Relaxed crystal structures

InGaN2 (Pmc21), relaxed in r2SCAN+rVV10:
{"group": "Pmc2_1", "cell": {"a": 3.334, "b": 5.841, "c": 5.44}, "sites": [["In", "2a", 0, 0.1737, 0], ["Ga", "2b", 0.5, 0.3391, 0.4992], ["N", "2a", 0, 0.1836, 0.6015], ["N", "2b", 0.5, 0.3574, 0.1427]]}

Cs2GaReN4 (I-4), relaxed in r2SCAN+rVV10:
{"group": "I-4", "cell": {"a": 5.995, "c": 8.454}, "sites": [["Re", "2a", 0, 0, 0], ["Ga", "2c", 0, 0.5, 0.25], ["Cs", "2b", 0, 0, 0.5], ["Cs", "2d", 0, 0.5, 0.75], ["N", "8g", 0.0369, 0.2429, 0.1223]]}

CsGa3Zr3Te3 (Immm), relaxed in r2SCAN+rVV10:
{"group": "Immm", "cell": {"a": 3.803, "b": 11.087, "c": 25.836}, "sites": [["Cs", "4g", 0, 0.2988, 0], ["Zr", "4i", 0, 0, 0.1626], ["Zr", "8l", 0, 0.3347, 0.1632], ["Te", "4i", 0, 0, 0.3911], ["Te", "8l", 0, 0.3334, 0.3862], ["Ga", "4j", 0.5, 0, 0.2498], ["Ga", "8l", 0, 0.1664, 0.2505]]}

CsGa3Th3Te3 (P-31m), relaxed in r2SCAN:
{"group": "P-31m", "cell": {"a": 7.48, "c": 14.014}, "sites": [["Cs", "2c", "1/3", "2/3", 0], ["Th", "2e", 0, 0, 0.3485], ["Th", "4h", "1/3", "2/3", 0.3489], ["Te", "6k", 0.3322, 0, 0.2087], ["Ga", "6k", 0.3333, 0, 0.5174]]}

CsGa3Th3Te3 (P-31m), relaxed in r2SCAN+rVV10:
{"group": "P-31m", "cell": {"a": 7.434, "c": 13.908}, "sites": [["Cs", "2c", "1/3", "2/3", 0], ["Th", "2e", 0, 0, 0.3478], ["Th", "4h", "1/3", "2/3", 0.3478], ["Te", "6k", 0.3314, 0, 0.2064], ["Ga", "6k", 0.3334, 0, 0.5169]]}

CsGa3Th3Te3 (P-31m), relaxed in r2SCAN+rVV10:
{"group": "P-31m", "cell": {"a": 7.447, "c": 27.819}, "sites": [["Cs", "1a", 0, 0, 0], ["Cs", "1b", 0, 0, 0.5], ["Cs", "2d", "1/3", "2/3", 0.5], ["Te", "6k", 0.335, 0, 0.1054], ["Th", "2e", 0, 0, 0.1745], ["Th", "4h", "1/3", "2/3", 0.1744], ["Ga", "6k", 0.6666, 0, 0.243], ["Ga", "6k", 0.3333, 0, 0.2599], ["Th", "2e", 0, 0, 0.3266], ["Th", "4h", "1/3", "2/3", 0.3266], ["Te", "6k", 0.6667, 0, 0.3985]]}

CsY3Ga2Te4 (P2/m), relaxed in r2SCAN+rVV10:
{"group": "P2/m", "cell": {"a": 7.338, "b": 4.277, "c": 23.049, "beta": 95.63}, "sites": [["Y", "1a", 0, 0, 0], ["Y", "1e", 0.5, 0.5, 0], ["Te", "2m", 0.3561, 0, 0.08], ["Te", "2n", 0.8618, 0.5, 0.0792], ["Cs", "2m", 0.7345, 0, 0.2011], ["Te", "2m", 0.1148, 0, 0.3295], ["Te", "2n", 0.6101, 0.5, 0.3303], ["Y", "2m", 0.4692, 0, 0.4047], ["Y", "2n", 0.9712, 0.5, 0.4036], ["Ga", "2m", 0.169, 0, 0.5072], ["Ga", "2n", 0.6695, 0.5, 0.507]]}

CsGa3Th3Te3 (C2/m), relaxed in r2SCAN+rVV10:
{"group": "C2/m", "cell": {"a": 7.44, "b": 12.882, "c": 13.997, "beta": 100.16}, "sites": [["Cs", "4g", 0, 0.3334, 0], ["Te", "4i", 0.7383, 0, 0.2041], ["Te", "8j", 0.7326, 0.3352, 0.204], ["Th", "4i", 0.4496, 0, 0.3462], ["Th", "8j", 0.4481, 0.3327, 0.3463], ["Ga", "4i", 0.8394, 0, 0.5178], ["Ga", "8j", 0.8388, 0.3335, 0.517]]}

CsGa3Th3Te3 (C2/m), relaxed in r2SCAN+rVV10:
{"group": "C2/m", "cell": {"a": 7.442, "b": 12.872, "c": 27.624, "beta": 95.18}, "sites": [["Th", "2a", 0, 0, 0], ["Th", "4g", 0, 0.3322, 0], ["Te", "4i", 0.3593, 0, 0.07], ["Te", "8j", 0.3541, 0.3353, 0.0705], ["Cs", "8j", 0.725, 0.3335, 0.1745], ["Te", "4i", 0.0871, 0, 0.2746], ["Te", "8j", 0.0936, 0.3355, 0.2746], ["Th", "4i", 0.4475, 0, 0.3462], ["Th", "8j", 0.4493, 0.3327, 0.3462], ["Ga", "4i", 0.1426, 0, 0.4291], ["Ga", "8j", 0.143, 0.3335, 0.429], ["Ga", "4i", 0.8049, 0, 0.415], ["Ga", "8j", 0.805, 0.3334, 0.4153], ["Th", "2d", 0, 0.5, 0.5], ["Th", "4h", 0, 0.1667, 0.5]]}

CsIn2GaTh3Te3 (C2/m), relaxed in r2SCAN+rVV10:
{"group": "C2/m", "cell": {"a": 7.77, "b": 13.407, "c": 13.924, "beta": 100.86}, "sites": [["Cs", "4g", 0, 0.3369, 0], ["Te", "4i", 0.732, 0, 0.2068], ["Te", "8j", 0.7299, 0.333, 0.2004], ["Th", "4i", 0.4329, 0, 0.3378], ["Th", "8j", 0.4491, 0.333, 0.3389], ["Ga", "4i", 0.8612, 0, 0.5322], ["In", "8j", 0.8331, 0.3409, 0.5203]]}

CsIn2GaTh3Te3 (Immm), relaxed in r2SCAN+rVV10:
{"group": "Immm", "cell": {"a": 4.156, "b": 12.32, "c": 26.805}, "sites": [["Cs", "4g", 0, 0.3041, 0], ["Th", "4i", 0, 0, 0.1518], ["Th", "8l", 0, 0.3395, 0.1559], ["Te", "4i", 0, 0, 0.4026], ["Te", "8l", 0, 0.3291, 0.3937], ["Ga", "4j", 0.5, 0, 0.2478], ["In", "8l", 0, 0.1573, 0.2489]]}

CsIn2GaTh3Te3 (Cm), relaxed in r2SCAN+rVV10:
{"group": "Cm", "cell": {"a": 7.758, "b": 13.426, "c": 13.885, "beta": 100.5}, "sites": [["Cs", "4b", 0, 0.3311, 0], ["Te", "2a", 0.7411, 0, 0.1975], ["Te", "4b", 0.7383, 0.3344, 0.2051], ["Th", "2a", 0.4578, 0, 0.3381], ["Th", "4b", 0.4463, 0.3364, 0.3386], ["In", "2a", 0.1784, 0, 0.48], ["In", "4b", 0.1558, 0.3259, 0.4808], ["In", "2a", 0.8435, 0, 0.5207], ["Ga", "4b", 0.8476, 0.3332, 0.535], ["Th", "2a", 0.5509, 0, 0.662], ["Th", "4b", 0.5584, 0.331, 0.6621], ["Te", "2a", 0.2625, 0, 0.799], ["Te", "4b", 0.2696, 0.3361, 0.7985]]}
